Relaxed crystal structures

Ni3Pt2 (R-3m), relaxed in r2SCAN:
{"group": "R-3m", "cell": {"a": 2.66, "c": 31.69}, "sites": [["Ni", "3a", 0, 0, 0], ["Ni", "6c", 0, 0, 0.3942], ["Pt", "6c", 0, 0, 0.206]]}

Ni11Au6Si (P-3), relaxed in r2SCAN:
{"group": "P-3", "cell": {"a": 4.926, "c": 11.201}, "sites": [["Si", "1a", 0, 0, 0], ["Ni", "3e", 0.5, 0, 0], ["Ni", "2d", "1/3", "2/3", 0.1859], ["Ni", "6g", 0.3317, 0.1716, 0.1734], ["Au", "6g", 0.3324, -0.0026, 0.3878]]}

Ni15Au6Si (P3), relaxed in r2SCAN:
{"group": "P3", "cell": {"a": 4.922, "c": 13.218}, "sites": [["Si", "1a", 0, 0, 0], ["Ni", "3d", 0.504, 0.0016, -0.0002], ["Ni", "1b", "1/3", "2/3", 0.1531], ["Ni", "3d", 0.333, 0.1639, 0.1504], ["Ni", "1c", "2/3", "1/3", 0.3073], ["Ni", "3d", 0.6669, 0.8411, 0.3001], ["Au", "3d", 0.3364, 0.0021, 0.481], ["Au", "3d", 0.6679, 0.0025, 0.6712], ["Ni", "1c", "2/3", "1/3", 0.8418], ["Ni", "3d", 0.6682, 0.8267, 0.8526]]}

TiNi7Hg3 (P-3), relaxed in r2SCAN:
{"group": "P-3", "cell": {"a": 5.09, "c": 13.773}, "sites": [["Ti", "2d", "1/3", "2/3", 0.0718], ["Ni", "6g", 0.3278, 0.1624, 0.0746], ["Ni", "2c", 0, 0, 0.2242], ["Ni", "6g", 0.5099, 0.0046, 0.2164], ["Hg", "6g", 0.3301, -0.0008, 0.3947]]}

Ni43Au14Al2 (P-3), relaxed in r2SCAN:
{"group": "P-3", "cell": {"a": 7.437, "c": 15.3}, "sites": [["Ni", "1a", 0, 0, 0], ["Al", "2d", "1/3", "2/3", -0.0003], ["Ni", "6g", 0.3316, -0.001, 0], ["Ni", "6g", 0.1126, 0.2222, 0.1314], ["Ni", "6g", 0.4433, 0.22, 0.1318], ["Ni", "6g", 0.1106, 0.5558, 0.1322], ["Ni", "6g", 0.8824, 0.778, 0.2625], ["Ni", "6g", 0.557, 0.7771, 0.2619], ["Ni", "6g", 0.8869, 0.4484, 0.26], ["Au", "2d", "1/3", "2/3", 0.4091], ["Au", "6g", 0.4731, 0.0981, 0.4209], ["Au", "6g", 0.1901, 0.2403, 0.4142]]}

FeNi4Pt4Au2 (R-3m), relaxed in r2SCAN:
{"group": "R-3m", "cell": {"a": 2.741, "c": 71.388}, "sites": [["Fe", "3a", 0, 0, 0], ["Pt", "6c", 0, 0, 0.0889], ["Au", "6c", 0, 0, 0.185], ["Ni", "6c", 0, 0, 0.2737], ["Pt", "6c", 0, 0, 0.3632], ["Ni", "6c", 0, 0, 0.4513]]}

Ni43Au14BeSi (P3), relaxed in r2SCAN:
{"group": "P3", "cell": {"a": 7.412, "c": 15.255}, "sites": [["Ni", "1a", 0, 0, 0], ["Be", "1b", "1/3", "2/3", -0.0008], ["Si", "1c", "2/3", "1/3", 0.0002], ["Ni", "3d", 0.3337, -0.0038, -0.0001], ["Ni", "3d", 0.6642, -0.0005, -0.0001], ["Ni", "3d", 0.1128, 0.2225, 0.1309], ["Ni", "3d", 0.8876, 0.7786, 0.8689], ["Ni", "3d", 0.4451, 0.2207, 0.1285], ["Ni", "3d", 0.5528, 0.7782, 0.8714], ["Ni", "3d", 0.1157, 0.5584, 0.1293], ["Ni", "3d", 0.8871, 0.4431, 0.8698], ["Ni", "3d", 0.8824, 0.777, 0.2614], ["Ni", "3d", 0.1179, 0.2236, 0.7385], ["Ni", "3d", 0.5565, 0.7768, 0.2611], ["Ni", "3d", 0.4433, 0.2231, 0.7385], ["Ni", "3d", 0.8876, 0.4485, 0.2574], ["Ni", "3d", 0.1127, 0.5516, 0.7419], ["Au", "1b", "1/3", "2/3", 0.4093], ["Au", "1c", "2/3", "1/3", 0.5902], ["Au", "3d", 0.4735, 0.0978, 0.4193], ["Au", "3d", 0.5264, 0.9023, 0.5802], ["Au", "3d", 0.1902, 0.2401, 0.414], ["Au", "3d", 0.8098, 0.76, 0.5859]]}

Ni7Pt (R-3m), relaxed in r2SCAN:
{"group": "R-3m", "cell": {"a": 2.546, "c": 97.636}, "sites": [["Ni", "6c", 0, 0, 0.0302], ["Ni", "6c", 0, 0, 0.0906], ["Pt", "6c", 0, 0, 0.1533], ["Ni", "6c", 0, 0, 0.2224], ["Ni", "6c", 0, 0, 0.283], ["Ni", "6c", 0, 0, 0.3434], ["Ni", "6c", 0, 0, 0.4038], ["Ni", "6c", 0, 0, 0.4642]]}

Ni43Au14Al2 (P-3), relaxed in r2SCAN:
{"group": "P-3", "cell": {"a": 4.939, "c": 34.449}, "sites": [["Ni", "1a", 0, 0, 0], ["Ni", "3e", 0.5, 0, 0], ["Al", "2d", "1/3", "2/3", 0.0589], ["Ni", "6g", 0.3331, 0.1665, 0.0588], ["Ni", "2d", "2/3", "1/3", 0.1171], ["Ni", "6g", 0.6687, 0.8343, 0.1178], ["Ni", "2c", 0, 0, 0.1766], ["Ni", "6g", 0.501, 0.0008, 0.1759], ["Ni", "2d", "1/3", "2/3", 0.2337], ["Ni", "6g", 0.3352, 0.1658, 0.2345], ["Ni", "2d", "2/3", "1/3", 0.2939], ["Ni", "6g", 0.6662, 0.8405, 0.2912], ["Au", "6g", 0.3364, 0.0027, 0.3605], ["Au", "6g", 0.6725, 0.0003, 0.4324], ["Ni", "1b", 0, 0, 0.5], ["Au", "2d", "1/3", "2/3", 0.4999]]}
